Relaxed structures: P42/mnm GeO2(100) on Fm-3m RbI(110)

3 cells of GeO2(100) on 1 of RbI(110), with [01-1] along [1-10]; the film is strained by +3.9% and −4.0% in the plane and +0.2% along its normal. The learned potential PET-MAD placed the film on the substrate, for up to three pairs of terminations. DFT then relaxed up to 6 Å on each side of the interface, with the rest of the substrate held and the rest of the film rigid, and the same atoms of each slab alone.

The interface (24 Ge, 7 I, 48 O and 7 Rb atoms), relaxed in r2SCAN+rVV10:
86
Lattice="5.1726 0 0 0 7.3152 0 0 0 50.4" pbc="T T F"
Rb 0.002 0 7.631
I 0.001 3.662 7.556
I 2.585 0.004 10.071
Rb 2.589 3.661 10.081
Rb 0 0 12.702
I 0 3.658 12.702
I 2.586 0 15.289
Rb 2.586 3.658 15.289
Rb 0 0 17.875
I 0 3.658 17.875
I 2.537 0.023 20.439
Rb 2.613 3.682 20.62
Rb 5.079 0.056 22.954
I 0.066 3.677 23.276
O 1.135 1.013 25.372
O 2.706 3.536 25.422
O 4.482 6.089 25.442
Ge 4.105 4.433 26.225
Ge 2.374 1.998 26.352
Ge 0.677 6.856 26.413
O 4.102 2.565 27.078
O 0.672 5.038 27.074
O 2.373 0.164 27.156
O 3.209 5.06 27.723
O 4.916 0.201 27.793
O 1.442 2.631 27.757
Ge 1.605 4.369 28.532
Ge 5.016 1.946 28.567
Ge 3.321 6.793 28.561
O 3.474 1.205 29.394
O 0.027 3.656 29.372
O 1.753 6.073 29.375
O 0.888 1.21 29.931
O 2.62 3.643 29.915
O 4.338 6.081 29.932
Ge 2.448 1.933 30.756
Ge 4.172 4.371 30.756
Ge 0.723 6.809 30.756
O 2.264 0.238 31.61
O 3.988 2.676 31.61
O 0.54 5.115 31.61
O 4.85 0.239 32.107
O 1.402 2.677 32.107
O 3.126 5.115 32.107
Ge 5.033 1.932 32.961
Ge 1.585 4.37 32.961
Ge 3.309 6.809 32.961
O 3.492 1.191 33.813
O 0.043 3.63 33.813
O 1.768 6.068 33.813
O 0.905 1.192 34.313
O 2.629 3.63 34.313
O 4.354 6.069 34.313
Ge 2.448 1.933 35.165
Ge 4.172 4.371 35.165
Ge 0.723 6.809 35.165
O 2.264 0.238 36.019
O 3.988 2.676 36.019
O 0.54 5.115 36.019
O 4.85 0.239 36.516
O 1.402 2.677 36.516
O 3.126 5.115 36.516
Ge 5.033 1.932 37.369
Ge 1.585 4.37 37.369
Ge 3.309 6.809 37.369
O 3.479 1.204 38.203
O 0.03 3.643 38.203
O 1.755 6.081 38.203
O 0.894 1.204 38.741
O 2.618 3.643 38.741
O 4.342 6.081 38.741
Ge 2.45 1.931 39.571
Ge 4.174 4.369 39.571
Ge 0.726 6.808 39.571
O 2.326 0.191 40.371
O 4.05 2.629 40.371
O 0.602 5.067 40.371
O 4.974 0.148 41.018
O 1.526 2.587 41.018
O 3.25 5.025 41.018
Ge 4.962 1.982 41.798
Ge 1.514 4.421 41.798
Ge 3.238 6.859 41.798
O 3.675 1.064 42.75
O 0.226 3.503 42.75
O 1.951 5.941 42.75

The strained slab of P42/mnm GeO2(100) alone (24 Ge and 48 O atoms), relaxed in r2SCAN+rVV10:
72
Lattice="5.1726 0 0 0 7.3152 0 0 0 30.72" pbc="T T F"
O 1.063 1.082 6.672
O 2.785 3.521 6.673
O 4.511 5.959 6.672
Ge 2.35 2 7.625
Ge 4.074 4.439 7.624
Ge 0.626 6.877 7.625
O 2.363 0.168 8.404
O 4.087 2.606 8.403
O 0.639 5.045 8.403
O 4.888 0.21 9.052
O 1.439 2.649 9.052
O 3.164 5.086 9.052
Ge 5.012 1.95 9.851
Ge 1.563 4.389 9.852
Ge 3.288 6.827 9.852
O 3.456 1.223 10.681
O 0.007 3.662 10.68
O 1.731 6.1 10.681
O 0.868 1.223 11.22
O 2.592 3.662 11.221
O 4.316 6.101 11.221
Ge 2.423 1.951 12.053
Ge 4.147 4.39 12.053
Ge 0.699 6.828 12.053
O 2.239 0.257 12.908
O 3.963 2.695 12.908
O 0.515 5.133 12.908
O 4.825 0.257 13.404
O 1.377 2.696 13.404
O 3.101 5.134 13.404
Ge 5.008 1.95 14.258
Ge 1.56 4.389 14.258
Ge 3.284 6.827 14.258
O 3.467 1.21 15.111
O 0.018 3.648 15.111
O 1.743 6.087 15.111
O 0.88 1.21 15.61
O 2.605 3.649 15.61
O 4.329 6.087 15.61
Ge 2.423 1.951 16.462
Ge 4.147 4.39 16.462
Ge 0.699 6.828 16.462
O 2.239 0.257 17.316
O 3.963 2.695 17.316
O 0.515 5.133 17.316
O 4.825 0.257 17.813
O 1.377 2.696 17.813
O 3.101 5.134 17.813
Ge 5.008 1.95 18.666
Ge 1.56 4.389 18.666
Ge 3.284 6.827 18.666
O 3.454 1.223 19.5
O 0.006 3.661 19.5
O 1.73 6.1 19.5
O 0.869 1.223 20.039
O 2.593 3.661 20.039
O 4.317 6.1 20.039
Ge 2.425 1.95 20.868
Ge 4.149 4.388 20.868
Ge 0.701 6.827 20.868
O 2.301 0.209 21.668
O 4.025 2.648 21.668
O 0.577 5.086 21.668
O 4.949 0.167 22.315
O 1.501 2.605 22.315
O 3.225 5.044 22.315
Ge 4.937 2.001 23.096
Ge 1.489 4.439 23.096
Ge 3.213 6.878 23.096
O 3.65 1.083 24.048
O 0.202 3.521 24.048
O 1.926 5.96 24.048
